Relaxed structures: amorphous Hf0.7Ta0.3O1.31N0.56 on GaN

The learned potential PET-MAD made the insulator by melting and quenching. DFT then relaxed each cell, the stacks only partly.

A periodic stack with two interfaces, and hydrogen caps where the channel is cut (Ga120H18Hf26N143O54Ta11), relaxed in r2SCAN:
372
Lattice="9.5674 5.5237 0 -9.5674 5.5237 0 0 0 44.3985" pbc="T T T"
Ga 1.618 2.769 0.039
Ga 1.573 8.255 0.017
Ga 0 11.046 0.041
Ga -1.59 2.773 0.096
Ga -1.608 8.328 0.098
Ga -0.032 5.512 0.158
N -4.807 4.599 0.632
N 4.817 4.61 0.576
N -6.344 7.36 0.596
N -3.214 7.387 0.611
N 3.202 7.37 0.596
N 1.595 10.106 0.629
N 0.025 1.836 0.674
N -3.204 1.854 0.657
N -1.652 4.624 0.692
N 1.594 4.609 0.693
N 7.967 4.641 0.674
N -0.037 7.369 0.687
Ga 4.795 4.601 2.55
Ga 0.005 1.84 2.61
Ga -7.97 4.601 2.585
Ga -4.787 4.597 2.575
Ga -1.611 4.607 2.622
Ga 1.602 4.602 2.618
Ga 7.967 4.617 2.606
Ga -6.365 7.364 2.567
Ga -3.201 7.367 2.574
Ga -0.004 7.37 2.624
Ga 3.198 7.367 2.564
Ga 6.368 7.363 2.587
N 0 0 3.237
N -4.784 2.762 3.237
N -1.595 2.762 3.237
N 1.595 2.762 3.237
N 4.784 2.762 3.237
N -6.378 5.524 3.237
N -3.189 5.524 3.237
N 0 5.524 3.237
N 3.189 5.524 3.237
N 6.378 5.524 3.237
N -1.595 8.286 3.237
N 1.595 8.286 3.237
Ga 0 0 5.194
Ga -4.784 2.762 5.194
Ga -1.595 2.762 5.194
Ga 1.595 2.762 5.194
Ga 4.784 2.762 5.194
Ga -6.378 5.524 5.194
Ga -3.189 5.524 5.194
Ga 0 5.524 5.194
Ga 3.189 5.524 5.194
Ga 6.378 5.524 5.194
Ga -1.595 8.286 5.194
Ga 1.595 8.286 5.194
N -3.189 1.841 5.835
N 0 1.841 5.835
N 3.189 1.841 5.835
N -7.973 4.603 5.835
N -4.784 4.603 5.835
N -1.595 4.603 5.835
N 1.595 4.603 5.835
N 4.784 4.603 5.835
N 7.973 4.603 5.835
N -3.189 7.365 5.835
N 0 7.365 5.835
N 3.189 7.365 5.835
Ga -3.189 1.841 7.792
Ga 0 1.841 7.792
Ga 3.189 1.841 7.792
Ga -7.973 4.603 7.792
Ga -4.784 4.603 7.792
Ga -1.595 4.603 7.792
Ga 1.595 4.603 7.792
Ga 4.784 4.603 7.792
Ga 7.973 4.603 7.792
Ga -3.189 7.365 7.792
Ga 0 7.365 7.792
Ga 3.189 7.365 7.792
N 0 0 8.432
N -4.784 2.762 8.432
N -1.595 2.762 8.432
N 1.595 2.762 8.432
N 4.784 2.762 8.432
N -6.378 5.524 8.432
N -3.189 5.524 8.432
N 0 5.524 8.432
N 3.189 5.524 8.432
N 6.378 5.524 8.432
N -1.595 8.286 8.432
N 1.595 8.286 8.432
Ga 0 0 10.389
Ga -4.784 2.762 10.389
Ga -1.595 2.762 10.389
Ga 1.595 2.762 10.389
Ga 4.784 2.762 10.389
Ga -6.378 5.524 10.389
Ga -3.189 5.524 10.389
Ga 0 5.524 10.389
Ga 3.189 5.524 10.389
Ga 6.378 5.524 10.389
Ga -1.595 8.286 10.389
Ga 1.595 8.286 10.389
N -3.189 1.841 11.029
N 0 1.841 11.029
N 3.189 1.841 11.029
N -7.973 4.603 11.029
N -4.784 4.603 11.029
N -1.595 4.603 11.029
N 1.595 4.603 11.029
N 4.784 4.603 11.029
N 7.973 4.603 11.029
N -3.189 7.365 11.029
N 0 7.365 11.029
N 3.189 7.365 11.029
H -3.189 1.841 12.049
H 0 1.841 12.049
H 3.189 1.841 12.049
H -7.973 4.603 12.049
H -1.595 4.603 12.049
H 4.784 4.603 12.049
H -3.189 7.365 12.049
H 0 7.365 12.049
H 3.189 7.365 12.049
H -3.189 1.841 16.009
H 0 1.841 16.009
H 3.189 1.841 16.009
H -7.973 4.603 16.009
H -1.595 4.603 16.009
H 4.784 4.603 16.009
H -3.189 7.365 16.009
H 0 7.365 16.009
H 3.189 7.365 16.009
N -3.189 1.841 17.029
N 0 1.841 17.029
N 3.189 1.841 17.029
N -7.973 4.603 17.029
N -4.784 4.603 17.029
N -1.595 4.603 17.029
N 1.595 4.603 17.029
N 4.784 4.603 17.029
N 7.973 4.603 17.029
N -3.189 7.365 17.029
N 0 7.365 17.029
N 3.189 7.365 17.029
Ga 0 0 17.669
Ga -4.784 2.762 17.669
Ga -1.595 2.762 17.669
Ga 1.595 2.762 17.669
Ga 4.784 2.762 17.669
Ga -6.378 5.524 17.669
Ga -3.189 5.524 17.669
Ga 0 5.524 17.669
Ga 3.189 5.524 17.669
Ga 6.378 5.524 17.669
Ga -1.595 8.286 17.669
Ga 1.595 8.286 17.669
N 0 0 19.626
N -4.784 2.762 19.626
N -1.595 2.762 19.626
N 1.595 2.762 19.626
N 4.784 2.762 19.626
N -6.378 5.524 19.626
N -3.189 5.524 19.626
N 0 5.524 19.626
N 3.189 5.524 19.626
N 6.378 5.524 19.626
N -1.595 8.286 19.626
N 1.595 8.286 19.626
Ga -3.189 1.841 20.266
Ga 0 1.841 20.266
Ga 3.189 1.841 20.266
Ga -7.973 4.603 20.266
Ga -4.784 4.603 20.266
Ga -1.595 4.603 20.266
Ga 1.595 4.603 20.266
Ga 4.784 4.603 20.266
Ga 7.973 4.603 20.266
Ga -3.189 7.365 20.266
Ga 0 7.365 20.266
Ga 3.189 7.365 20.266
N -3.189 1.841 22.223
N 0 1.841 22.223
N 3.189 1.841 22.223
N -7.973 4.603 22.223
N -4.784 4.603 22.223
N -1.595 4.603 22.223
N 1.595 4.603 22.223
N 4.784 4.603 22.223
N 7.973 4.603 22.223
N -3.189 7.365 22.223
N 0 7.365 22.223
N 3.189 7.365 22.223
Ga 0 0 22.863
Ga -4.784 2.762 22.863
Ga -1.595 2.762 22.863
Ga 1.595 2.762 22.863
Ga 4.784 2.762 22.863
Ga -6.378 5.524 22.863
Ga -3.189 5.524 22.863
Ga 0 5.524 22.863
Ga 3.189 5.524 22.863
Ga 6.378 5.524 22.863
Ga -1.595 8.286 22.863
Ga 1.595 8.286 22.863
N 0 0 24.82
N -4.784 2.762 24.82
N -1.595 2.762 24.82
N 1.595 2.762 24.82
N 4.784 2.762 24.82
N -6.378 5.524 24.82
N -3.189 5.524 24.82
N 0 5.524 24.82
N 3.189 5.524 24.82
N 6.378 5.524 24.82
N -1.595 8.286 24.82
N 1.595 8.286 24.82
Ga 1.588 4.605 25.448
Ga 4.788 4.6 25.446
Ga 7.971 4.602 25.446
Ga -6.377 7.364 25.447
Ga 3.196 7.374 25.449
Ga -3.185 1.845 25.469
Ga -0.012 1.835 25.456
Ga -4.78 4.61 25.474
Ga -1.592 4.616 25.507
Ga -3.19 7.358 25.467
Ga 0.004 7.359 25.484
Ga 1.596 10.122 25.479
N -0.03 1.824 27.395
N -3.169 1.856 27.433
N 3.187 1.851 27.391
N -4.772 4.62 27.413
N 1.597 4.601 27.389
N 4.786 4.595 27.391
N -3.202 7.354 27.422
N 3.229 7.374 27.396
N -1.617 10.107 27.362
N 1.601 10.098 27.431
N -1.579 4.647 27.49
N 0.016 7.344 27.456
Ga 3.188 5.529 27.942
Ga -4.75 2.781 28.05
Ga 1.578 2.754 27.961
Ga 6.393 5.529 28.041
Ga -4.788 8.276 27.997
Ga -1.6 8.273 28.031
Ga -1.583 2.78 28.068
Ga -6.37 5.54 28.071
Ga -3.205 5.546 28.143
Ga 1.613 8.247 28.058
Ga -0.039 11.002 28.051
Ga 0.051 5.526 28.171
O 1.333 2.601 29.792
O 3.284 5.5 29.823
O -1.668 8.3 29.844
O 4.708 2.827 29.931
O -4.666 3.014 29.915
O -1.624 3.091 29.939
N 6.289 5.411 29.923
O 1.957 7.936 29.904
N -0.163 10.89 29.925
O 0.479 5.362 29.985
O -3.4 5.605 30.008
N -6.427 5.656 29.958
Hf 1.332 0.799 30.771
Ta 4.834 4.587 30.754
Hf -6.314 3.775 30.876
Hf -1.638 9.859 30.899
Hf 0.066 3.625 31.091
Hf -3.089 3.878 31.158
Ta 2.091 6.37 31.296
Hf -4.802 6.642 31.345
O -4.885 4.675 32.044
O 6.036 4.088 32.151
O 3.689 5.271 32.234
O 0.481 7.034 32.241
O 0.501 1.881 32.258
O 1.372 4.632 32.281
O -7.767 4.859 32.253
N 2.927 7.808 32.315
O 3.28 2.173 32.423
N -1.388 4.383 32.465
O -3.335 6.949 32.566
O -3.434 2.591 32.702
O -1.041 9.129 32.72
Hf 0.981 8.747 33.45
Hf 0.023 5.595 33.623
Hf 3.052 3.833 33.704
Hf -2.806 8.509 33.703
Hf -7.855 6.358 33.877
Hf 4.362 8.13 33.897
Hf -2.211 3.467 34.202
O 1.935 5.486 34.515
O -6.133 5.889 34.645
O 4.722 3.484 34.68
O 5.103 6.588 34.74
N 0.628 10.406 34.688
O 1.591 2.701 34.757
O -4.035 4.006 34.894
O 2.545 8.209 34.889
N -0.133 7.478 35.005
O -1.442 1.974 35.229
N 7.185 4.28 35.31
N -0.87 4.681 35.292
O -3.146 7.046 35.366
Hf 6.627 6.196 35.954
Hf -4.849 5.642 36.092
Hf 1.703 6.749 36.062
Hf -0.482 9.622 36.121
Hf 0.36 3.112 36.45
Hf -1.509 6.295 36.43
Hf -3.839 8.742 36.604
O 1.618 4.58 36.939
O 8.389 5.69 37.248
N -5.223 7.348 37.233
O -3.651 2.164 37.267
O -6.002 4.545 37.342
O -3.013 5.202 37.336
N 5.473 5.065 37.452
O -1.83 8.227 37.53
O 0.978 9.03 37.6
N 3.132 7.019 37.7
N 1.142 1.634 37.784
N 0.14 6.411 37.756
O -1.072 3.062 38.003
Ta 2.883 1.909 38.508
Hf -2.929 3.586 38.51
Ta 2.794 8.834 38.557
Ta 5.031 6.427 38.653
Hf 1.976 5.501 38.768
Ta -0.77 1.025 38.917
Ta -0.289 7.92 38.902
O 3.012 3.695 38.968
O -4.963 3.072 39.402
N 6.906 6.83 39.639
N 1.487 7.567 39.801
O 3.927 5.632 39.989
N -0.302 10.463 39.961
O -6.899 4.581 40.107
O -4.253 6.209 40.094
O 2.817 1.671 40.413
O 0.117 1.998 40.425
O -2.961 9.188 40.384
O -2.827 3.915 40.491
N -1.053 7.096 40.51
N 1.166 4.831 40.56
Hf -4.929 4.63 41.195
Hf -8.096 5.861 41.225
Hf 3.273 3.884 41.278
Hf -3.179 7.326 41.27
Ta 0.648 6.661 41.383
Ta 7.837 4.596 41.467
Ta -2.948 2.195 41.602
Ta 0.16 3.503 41.687
O 4.768 2.853 42.337
N -4.527 2.895 42.407
N 6.728 5.841 42.418
N 1.655 2.782 42.527
O -6.483 5.337 42.499
N -1.467 2.854 42.624
O 3.132 5.279 42.586
O -3.555 5.762 42.562
O 1.263 7.889 42.643
O -1.81 8.582 42.645
O 0.021 10.854 42.579
O -0.109 5.315 42.711
Ga -4.774 2.776 44.301
Ga 4.785 2.784 44.265
Ga 6.404 5.572 44.32
Ga -6.383 5.506 44.366
Ga -3.232 5.531 44.383
Ga 3.185 5.519 44.386

A periodic stack with two interfaces, and hydrogen caps where the channel is cut (Ga120H18Hf26N143O54Ta11), relaxed in r2SCAN:
372
Lattice="9.5674 5.5237 0 -9.5674 5.5237 0 0 0 45.208" pbc="T T T"
Ga -6.371 5.521 0.024
Ga 9.513 5.524 0.037
Ga 1.535 8.22 0.084
Ga -1.588 2.769 0.179
Ga 3.187 5.473 0.279
N 3.175 1.832 0.635
N -4.795 4.574 0.63
N -1.594 4.619 0.647
N 1.555 4.6 0.618
N 7.926 4.577 0.642
N -3.261 7.316 0.609
N 6.347 7.342 0.642
N -0.068 7.357 0.643
N 1.574 10.093 0.628
N -0.001 1.818 0.719
N 4.807 4.61 0.657
N 3.154 7.332 0.651
Ga -3.203 7.354 2.543
Ga 0.007 1.835 2.629
Ga 3.194 1.843 2.571
Ga -7.975 4.605 2.588
Ga -4.776 4.609 2.574
Ga -1.598 4.621 2.582
Ga 1.567 4.597 2.598
Ga 4.806 4.593 2.615
Ga -0.022 7.363 2.578
Ga 3.187 7.375 2.627
Ga 6.371 7.355 2.594
Ga -1.602 10.116 2.582
N 0 0 3.237
N -4.784 2.762 3.237
N -1.595 2.762 3.237
N 1.595 2.762 3.237
N 4.784 2.762 3.237
N -6.378 5.524 3.237
N -3.189 5.524 3.237
N 0 5.524 3.237
N 3.189 5.524 3.237
N 6.378 5.524 3.237
N -1.595 8.286 3.237
N 1.595 8.286 3.237
Ga 0 0 5.194
Ga -4.784 2.762 5.194
Ga -1.595 2.762 5.194
Ga 1.595 2.762 5.194
Ga 4.784 2.762 5.194
Ga -6.378 5.524 5.194
Ga -3.189 5.524 5.194
Ga 0 5.524 5.194
Ga 3.189 5.524 5.194
Ga 6.378 5.524 5.194
Ga -1.595 8.286 5.194
Ga 1.595 8.286 5.194
N -3.189 1.841 5.835
N 0 1.841 5.835
N 3.189 1.841 5.835
N -7.973 4.603 5.835
N -4.784 4.603 5.835
N -1.595 4.603 5.835
N 1.595 4.603 5.835
N 4.784 4.603 5.835
N 7.973 4.603 5.835
N -3.189 7.365 5.835
N 0 7.365 5.835
N 3.189 7.365 5.835
Ga -3.189 1.841 7.792
Ga 0 1.841 7.792
Ga 3.189 1.841 7.792
Ga -7.973 4.603 7.792
Ga -4.784 4.603 7.792
Ga -1.595 4.603 7.792
Ga 1.595 4.603 7.792
Ga 4.784 4.603 7.792
Ga 7.973 4.603 7.792
Ga -3.189 7.365 7.792
Ga 0 7.365 7.792
Ga 3.189 7.365 7.792
N 0 0 8.432
N -4.784 2.762 8.432
N -1.595 2.762 8.432
N 1.595 2.762 8.432
N 4.784 2.762 8.432
N -6.378 5.524 8.432
N -3.189 5.524 8.432
N 0 5.524 8.432
N 3.189 5.524 8.432
N 6.378 5.524 8.432
N -1.595 8.286 8.432
N 1.595 8.286 8.432
Ga 0 0 10.389
Ga -4.784 2.762 10.389
Ga -1.595 2.762 10.389
Ga 1.595 2.762 10.389
Ga 4.784 2.762 10.389
Ga -6.378 5.524 10.389
Ga -3.189 5.524 10.389
Ga 0 5.524 10.389
Ga 3.189 5.524 10.389
Ga 6.378 5.524 10.389
Ga -1.595 8.286 10.389
Ga 1.595 8.286 10.389
N -3.189 1.841 11.029
N 0 1.841 11.029
N 3.189 1.841 11.029
N -7.973 4.603 11.029
N -4.784 4.603 11.029
N -1.595 4.603 11.029
N 1.595 4.603 11.029
N 4.784 4.603 11.029
N 7.973 4.603 11.029
N -3.189 7.365 11.029
N 0 7.365 11.029
N 3.189 7.365 11.029
H -3.189 1.841 12.049
H 0 1.841 12.049
H 3.189 1.841 12.049
H -7.973 4.603 12.049
H -1.595 4.603 12.049
H 4.784 4.603 12.049
H -3.189 7.365 12.049
H 0 7.365 12.049
H 3.189 7.365 12.049
H -3.189 1.841 16.009
H 0 1.841 16.009
H 3.189 1.841 16.009
H -7.973 4.603 16.009
H -1.595 4.603 16.009
H 4.784 4.603 16.009
H -3.189 7.365 16.009
H 0 7.365 16.009
H 3.189 7.365 16.009
N -3.189 1.841 17.029
N 0 1.841 17.029
N 3.189 1.841 17.029
N -7.973 4.603 17.029
N -4.784 4.603 17.029
N -1.595 4.603 17.029
N 1.595 4.603 17.029
N 4.784 4.603 17.029
N 7.973 4.603 17.029
N -3.189 7.365 17.029
N 0 7.365 17.029
N 3.189 7.365 17.029
Ga 0 0 17.669
Ga -4.784 2.762 17.669
Ga -1.595 2.762 17.669
Ga 1.595 2.762 17.669
Ga 4.784 2.762 17.669
Ga -6.378 5.524 17.669
Ga -3.189 5.524 17.669
Ga 0 5.524 17.669
Ga 3.189 5.524 17.669
Ga 6.378 5.524 17.669
Ga -1.595 8.286 17.669
Ga 1.595 8.286 17.669
N 0 0 19.626
N -4.784 2.762 19.626
N -1.595 2.762 19.626
N 1.595 2.762 19.626
N 4.784 2.762 19.626
N -6.378 5.524 19.626
N -3.189 5.524 19.626
N 0 5.524 19.626
N 3.189 5.524 19.626
N 6.378 5.524 19.626
N -1.595 8.286 19.626
N 1.595 8.286 19.626
Ga -3.189 1.841 20.266
Ga 0 1.841 20.266
Ga 3.189 1.841 20.266
Ga -7.973 4.603 20.266
Ga -4.784 4.603 20.266
Ga -1.595 4.603 20.266
Ga 1.595 4.603 20.266
Ga 4.784 4.603 20.266
Ga 7.973 4.603 20.266
Ga -3.189 7.365 20.266
Ga 0 7.365 20.266
Ga 3.189 7.365 20.266
N -3.189 1.841 22.223
N 0 1.841 22.223
N 3.189 1.841 22.223
N -7.973 4.603 22.223
N -4.784 4.603 22.223
N -1.595 4.603 22.223
N 1.595 4.603 22.223
N 4.784 4.603 22.223
N 7.973 4.603 22.223
N -3.189 7.365 22.223
N 0 7.365 22.223
N 3.189 7.365 22.223
Ga 0 0 22.863
Ga -4.784 2.762 22.863
Ga -1.595 2.762 22.863
Ga 1.595 2.762 22.863
Ga 4.784 2.762 22.863
Ga -6.378 5.524 22.863
Ga -3.189 5.524 22.863
Ga 0 5.524 22.863
Ga 3.189 5.524 22.863
Ga 6.378 5.524 22.863
Ga -1.595 8.286 22.863
Ga 1.595 8.286 22.863
N 0 0 24.82
N -4.784 2.762 24.82
N -1.595 2.762 24.82
N 1.595 2.762 24.82
N 4.784 2.762 24.82
N -6.378 5.524 24.82
N -3.189 5.524 24.82
N 0 5.524 24.82
N 3.189 5.524 24.82
N 6.378 5.524 24.82
N -1.595 8.286 24.82
N 1.595 8.286 24.82
Ga -3.167 1.837 25.423
Ga 0.004 1.837 25.442
Ga 1.576 4.594 25.434
Ga 4.792 4.61 25.448
Ga 3.166 7.369 25.447
Ga -7.956 4.604 25.501
Ga -4.778 4.632 25.471
Ga -1.594 4.609 25.519
Ga 7.975 4.61 25.469
Ga -6.377 7.363 25.455
Ga -3.178 7.367 25.46
Ga 0.003 7.362 25.502
N 1.557 4.575 27.346
N 0.03 1.83 27.354
N -3.151 1.882 27.372
N 4.803 4.658 27.386
N 7.987 4.658 27.41
N -6.331 7.37 27.388
N -3.149 7.391 27.388
N 3.173 7.394 27.44
N -7.882 4.628 27.458
N -4.737 4.628 27.483
N -1.593 4.613 27.504
N 0.018 7.368 27.454
Ga -4.762 2.761 27.766
Ga 4.824 2.793 27.946
Ga 3.132 5.505 27.91
Ga 1.625 2.742 28.001
Ga -9.519 5.537 28.017
Ga -1.581 8.326 28.042
Ga -1.535 2.74 28.056
Ga 0.024 5.522 28.131
Ga 6.402 5.582 28.091
Ga -6.292 5.583 28.158
Ga -3.145 5.595 28.197
Ga 1.579 8.333 28.216
O 2.885 5.327 29.715
O 1.552 2.443 29.806
O 4.835 3 29.771
O -1.536 8.667 29.84
O -1.286 2.411 29.852
O -9.274 5.359 29.856
N 6.159 5.976 29.929
O 0.216 5.289 29.961
O -6.043 5.873 30.046
O -3.327 5.983 29.953
N 1.37 8.294 30.084
Hf 4.595 4.904 30.687
Hf 0.325 3.505 31.046
Hf -7.798 6.048 31
Ta -0.193 9.106 31.046
Hf 1.67 6.486 31.175
Hf -4.405 7.069 31.158
Ta 7.409 6.712 31.261
O 3.771 6.469 31.656
N 8.154 5.12 31.938
O -0.252 7.465 32.018
O 1.224 1.985 32.218
O 4.766 3.637 32.188
N -1.218 2.915 32.259
O 1.293 4.749 32.299
O -2.922 7.263 32.517
N -8.218 4.786 32.593
O -3.582 4.557 32.842
N 6.22 6.998 32.905
N -5.711 6.911 33.142
O 1.921 7.079 33.168
Ta -2.517 3.153 33.493
Hf 4.165 6.909 33.596
Ta -1.517 7.124 33.706
O 3.68 8.806 33.752
Hf 1.44 1.085 34.008
Ta 4.072 3.214 34.019
Hf -5.115 5.123 34.022
Hf 7.688 5.02 34.057
O 3.416 5.086 34.067
O -0.61 5.517 34.139
N -0.687 8.823 34.294
Hf 1.53 8.912 34.284
Hf 1.41 5.344 34.392
O -0.496 1.016 34.475
O 5.832 4.273 34.465
O 2.07 3.026 34.595
O -6.973 5.145 34.986
O -2.263 2.783 35.381
O -2.408 7.242 35.392
O 1.786 7.124 35.479
O 4.781 7.059 35.639
N -4.141 5.004 35.772
N 4.353 2.898 35.963
N 7.55 5.185 36.198
O 0.915 9.412 36.27
O 1.262 1.114 36.4
O 1.918 4.917 36.442
Hf -0.905 1.565 36.529
Hf -3.983 3.142 36.597
Hf -1.012 8.595 36.569
Ta 5.709 4.453 36.651
Hf 2.316 2.818 36.859
Hf -3.996 6.804 36.869
O 0.127 3.303 37.002
Hf 3.017 6.732 37.071
Ta -7.106 5.013 37.17
O 3.577 8.83 37.3
O -0.823 6.645 37.585
N -3.017 8.613 37.627
N -5.91 6.481 37.804
O -2.634 2.611 37.925
N 4.497 5.409 37.885
Hf 0.361 5.119 38.102
O -0.745 0.903 38.448
O -0.558 8.965 38.497
O -7.969 4.993 38.728
O -3.336 6.222 38.686
O 2.264 3.555 38.759
N 2.026 6.33 38.793
Hf -1.925 7.663 39.403
Ta 3.252 4.942 39.55
Hf -1.479 2.471 39.592
O -0.56 4.164 39.557
Hf -0.185 10.448 39.741
Hf -5.061 6.32 39.916
O 4.684 4.097 40.618
O -1.895 9.623 40.591
O -4.991 4.546 40.663
N -0.645 6.801 40.767
O -0.392 1.171 40.92
O -6.462 7.214 40.909
O -3.368 7.307 40.994
O 1.189 9.576 41.027
N -2.749 2.276 41.188
N 2.367 5.145 41.36
Hf 1.093 6.654 41.812
Hf 6.143 3.691 42.043
Hf 2.918 3.23 42.14
Hf -3.977 3.671 42.117
Ta -1.623 1.182 42.425
Ta -1.808 6.477 42.401
Ta 1.462 10.065 42.764
N -3.082 5.168 43.187
O 6.615 5.486 43.219
N -0.102 5.871 43.228
N 4.563 3.269 43.311
N -2.015 8.139 43.284
N -0.074 11.003 43.345
O 1.538 2.791 43.406
O -6.518 5.328 43.385
O 4.617 8.139 43.392
O 1.518 8.232 43.377
O -1.487 2.57 43.574
Ga 4.748 2.753 45.085
Ga -3.212 5.471 45.081
Ga -0.037 5.533 45.083
Ga -1.676 8.265 45.133
Ga 1.559 2.719 45.193
Ga 6.378 5.514 45.168
Ga 4.748 8.262 45.198
